Relaxed point defects in CsLu3Cu2Te6 (P-3m1)

Each is one defect in a periodic cell, named by the atoms that it adds and removes. Nearby atoms may have rearranged, and its site needn't be the most stable one. Unless it was free, the lattice is the bulk crystal's, which may come from another functional.

One Cu vacancy (Cs7Cu13Lu21Te42), relaxed in r2SCAN+rVV10:
83
Lattice="-8.6191 -7.4644 0 2.1548 -11.1965 0 -4.3096 0 22.6008" pbc="T T T"
Te -6.474 -16.17 1.752
Te -4.308 -12.436 1.764
Te 0.007 -12.434 1.752
Te -6.47 -8.709 1.764
Te -2.153 -8.718 1.752
Te -4.31 -4.976 1.771
Te 0.003 -4.98 1.764
Cu -6.453 -13.686 2.531
Cu -2.142 -13.678 2.529
Cu 0 -9.953 2.537
Cu -4.315 -9.942 2.532
Cu -6.476 -6.212 2.529
Cu -2.156 -6.235 2.529
Cu -0.007 -2.498 2.531
Te -6.465 -13.685 5.07
Te -2.154 -13.684 5.069
Te -8.621 -9.952 5.07
Te -4.309 -9.953 5.07
Te -0.001 -9.953 5.073
Te -6.466 -6.222 5.069
Te -2.153 -6.221 5.069
Lu -4.309 -14.929 6.739
Lu -6.466 -11.196 6.74
Lu -2.155 -11.198 6.742
Lu -8.619 -7.464 6.741
Lu -4.309 -7.463 6.739
Lu 0 -7.465 6.741
Lu -2.155 -3.733 6.742
Te -6.463 -16.172 8.466
Te -8.62 -12.441 8.469
Te -4.314 -12.441 8.466
Te -6.462 -8.706 8.467
Te -2.154 -8.711 8.467
Te -4.31 -4.976 8.468
Te -2.154 -1.246 8.47
Cs -8.617 -14.932 11.305
Cs -4.313 -14.929 11.305
Cs -6.476 -11.178 11.304
Cs -2.165 -11.216 11.303
Cs -8.616 -7.46 11.305
Cs -4.289 -7.463 11.304
Cs -2.155 -3.733 11.319
Te -8.633 -17.426 14.122
Te -6.465 -13.667 14.122
Te -4.309 -9.952 14.137
Te -6.449 -6.228 14.122
Te -8.625 -9.922 14.153
Te -2.126 -6.23 14.153
Te -4.332 -2.508 14.153
Lu -8.558 -14.964 15.892
Lu -10.774 -11.196 15.864
Lu -6.472 -11.188 15.863
Lu -2.158 -11.207 15.863
Lu -4.299 -7.461 15.863
Lu -8.619 -7.393 15.892
Lu -6.525 -3.767 15.892
Te -8.617 -12.441 17.533
Te -4.317 -12.441 17.53
Te -10.774 -8.706 17.533
Te -6.462 -8.701 17.53
Te -2.15 -8.714 17.53
Te -4.311 -4.977 17.533
Te -8.619 -4.976 17.597
Cu -10.745 -16.193 20.073
Cu -4.342 -12.455 20.073
Cu -8.588 -12.448 20.075
Cu -10.783 -8.678 20.075
Cu -6.46 -8.673 20.073
Cu -4.332 -4.999 20.075
Te -10.772 -13.683 20.821
Te -6.466 -13.735 20.837
Te -8.622 -9.952 20.821
Te -4.309 -9.953 20.817
Te -10.729 -6.196 20.838
Te -6.507 -6.194 20.837
Te -4.309 -2.49 20.821
Lu -10.736 -18.633 22.551
Lu -8.626 -14.932 22.596
Lu -10.774 -11.197 22.589
Lu -6.46 -11.243 22.551
Lu -8.613 -7.469 22.596
Lu -4.352 -7.444 22.551
Lu -6.464 -3.724 22.596
